Relaxed surfaces of InLiSe2 (P-4m2)

Miller indices refer to the conventional cell with roughly a = 4.1 Å, c = 6.1 Å. A slab's termination, or an adsorbate's site, needn't be the most stable one. Unless it was free, the lattice is the bulk crystal's, which may come from another functional.

A (001) slab (6 In, 6 Li and 12 Se atoms), relaxed in r2SCAN+rVV10:
24
Lattice="5.848 0 0 0 5.848 0 0 0 32.3526" pbc="T T F"
Li 2.924 0 7.816
Se 4.52 1.596 8.576
Se 1.328 4.252 8.576
In 0 0 10.161
In 2.924 2.924 10.161
Se 1.477 1.447 11.737
Se 4.371 4.401 11.737
Li 2.924 0 13.19
Li 0 2.924 13.154
Se 4.391 1.467 14.606
Se 1.457 4.381 14.606
In 0 0 16.176
In 2.924 2.924 16.176
Se 1.467 1.457 17.747
Se 4.381 4.391 17.747
Li 2.924 0 19.198
Li 0 2.924 19.163
Se 4.401 1.477 20.616
Se 1.447 4.371 20.616
In 0 0 22.191
In 2.924 2.924 22.191
Se 1.596 1.328 23.777
Se 4.252 4.52 23.777
Li 0 2.924 24.536

A (001) slab (3 In, 3 Li and 6 Se atoms), relaxed in r2SCAN+rVV10 with the first 6 atoms held:
12
Lattice="4.1352 0 0 0 4.1352 0 0 0 30.921" pbc="T T F"
Se 0 2.068 11.743
Li 2.068 2.068 13.174
Se 2.068 0 14.606
In 0 0 16.176
Se 0 2.068 17.747
Li 2.068 2.068 19.178
Li 2.068 2.068 7.331
Se 2.068 0 8.519
In 0 0 10.195
Se 2.068 0 20.535
In 0 0 22.15
Se 0 2.068 23.708

A (112) slab (7 In, 7 Li and 14 Se atoms), relaxed in r2SCAN+rVV10:
28
Lattice="5.848 0 0 0 8.3815 0 0 0 27.0049" pbc="T T F"
Se 4.383 6.511 6.977
Se 4.31 2.289 7.107
Li 5.665 0.18 7.397
In 5.491 4.464 7.747
Li 3.058 6.538 9.114
Se 1.485 0.12 9.243
In 2.951 2.233 9.31
Se 1.583 4.456 9.428
Se 4.407 6.465 11.326
In 0.043 0.211 11.401
Se 4.446 2.37 11.442
Li 0.064 4.438 11.455
Se 1.521 0.325 13.525
Li 2.99 2.371 13.502
Se 1.521 4.418 13.48
In 2.984 6.562 13.502
Li 0.064 0.304 15.55
Se 4.446 2.373 15.563
In 0.043 4.532 15.604
Se 4.407 6.659 15.678
Se 1.583 0.287 17.577
In 2.951 2.51 17.695
Se 1.485 4.623 17.762
Li 3.058 6.587 17.891
In 5.491 0.279 19.258
Li 5.665 4.563 19.608
Se 4.31 2.453 19.897
Se 4.383 6.613 20.028

A (113) slab (14 In, 14 Li and 28 Se atoms), relaxed in r2SCAN+rVV10 with the first 22 atoms held:
56
Lattice="11.0249 0 0 -3.102 11.2771 0 0 0 25.901" pbc="T T F"
Se 7.235 0.474 10.829
Se 5.684 6.113 10.829
In 8.091 5.258 11.299
In 6.54 10.897 11.299
Se 0.248 1.584 11.769
Se -1.303 7.223 11.769
Li 2.578 0.709 12.125
Li 1.027 6.348 12.125
Se 4.134 2.653 12.48
Se 2.583 8.292 12.48
In 6.54 1.799 12.95
In 4.989 7.437 12.95
Se 8.171 3.764 13.421
Se 6.62 9.402 13.421
Li -0.524 2.889 13.776
Li -2.075 8.527 13.776
Se 1.032 4.833 14.132
Se -0.519 10.471 14.132
In 3.438 3.978 14.602
In 1.887 9.617 14.602
Se 6.62 0.305 15.072
Se 5.069 5.943 15.072
Se 0.936 1.999 7.503
Se -0.749 7.439 7.477
Li 7.751 11.144 7.468
Se 4.95 2.988 8.204
Se 3.358 8.595 8.17
In 1.531 6.971 8.468
In 3.178 1.341 8.572
Li 5.458 7.659 8.928
Li 7.083 2.241 9.103
Se 8.749 4.091 9.089
Se 7.161 9.531 9.162
In -1.443 8.649 9.605
In 0.028 3.166 9.68
Se 1.819 5.015 10.136
Se 0.234 10.61 10.152
Li 4.223 4.121 10.343
Li 2.676 9.739 10.311
Li 7.351 4.965 15.577
Li 5.789 10.61 15.571
Se 10.507 1.326 15.757
Se 8.997 6.967 15.755
In 1.969 0.669 16.22
In 0.411 6.123 16.298
Se 2.036 8.124 16.741
Li 5.876 1.913 16.806
Se 3.484 2.638 16.81
Li 4.439 7.37 16.97
In 8.129 8.769 17.348
In 9.732 3.158 17.413
Se 7.338 3.629 17.711
Se 5.756 9.266 17.715
Se 0.435 4.715 18.415
Li 0.729 9.23 18.438
Se -1.315 10.491 18.407

A (111) slab (12 In, 12 Li and 24 Se atoms), relaxed in r2SCAN+rVV10 with the first 22 atoms held:
48
Lattice="7.2904 0 0 2.5994 10.7141 0 0 0 30.113" pbc="T T F"
Se 6.238 1.135 11.801
Se 3.893 6.492 11.801
In 2.599 4.33 12.428
In 7.544 9.687 12.428
Se 7.424 4.846 13.054
Se 5.078 10.203 13.054
Li 6.245 2.734 13.742
Li 3.899 8.091 13.742
Se 3.893 3.3 14.43
Se 8.838 8.657 14.43
In 2.599 1.138 15.057
In 7.544 6.495 15.057
Se 7.424 1.654 15.683
Se 5.078 7.011 15.683
Li 3.899 4.899 16.371
Li 8.844 10.256 16.371
Se 3.893 0.108 17.059
Se 1.547 5.465 17.059
In 7.544 3.303 17.685
In 5.199 8.66 17.685
Se 5.078 3.819 18.312
Se 2.733 9.176 18.312
Se 2.17 6.675 7.475
Se 5.333 0.594 7.723
In 9.021 9.077 8.598
Li 6.17 9.85 8.564
Li 8.407 4.687 8.711
Se 5.874 4.627 8.939
In 4.026 6.582 9.229
Se 4.087 9.281 9.46
In 4.981 2.259 9.762
Se 2.432 2.834 10.254
Se 7.33 8.162 10.368
Li 1.349 0.599 11.084
Li 6.318 5.91 11.153
Li 3.852 1.663 18.961
Li 8.858 6.989 19.07
Se 1.469 2.343 19.824
Se 6.556 7.965 19.768
In 0.161 0.124 20.352
Se 2.847 5.547 20.793
In 4.9 3.825 20.888
Se 5.155 1.17 21.214
Li 6.148 10.018 21.286
In 4.702 7.198 21.469
Li 8.204 4.288 21.614
Se 3.905 9.537 22.34
Se 6.11 5.239 22.637
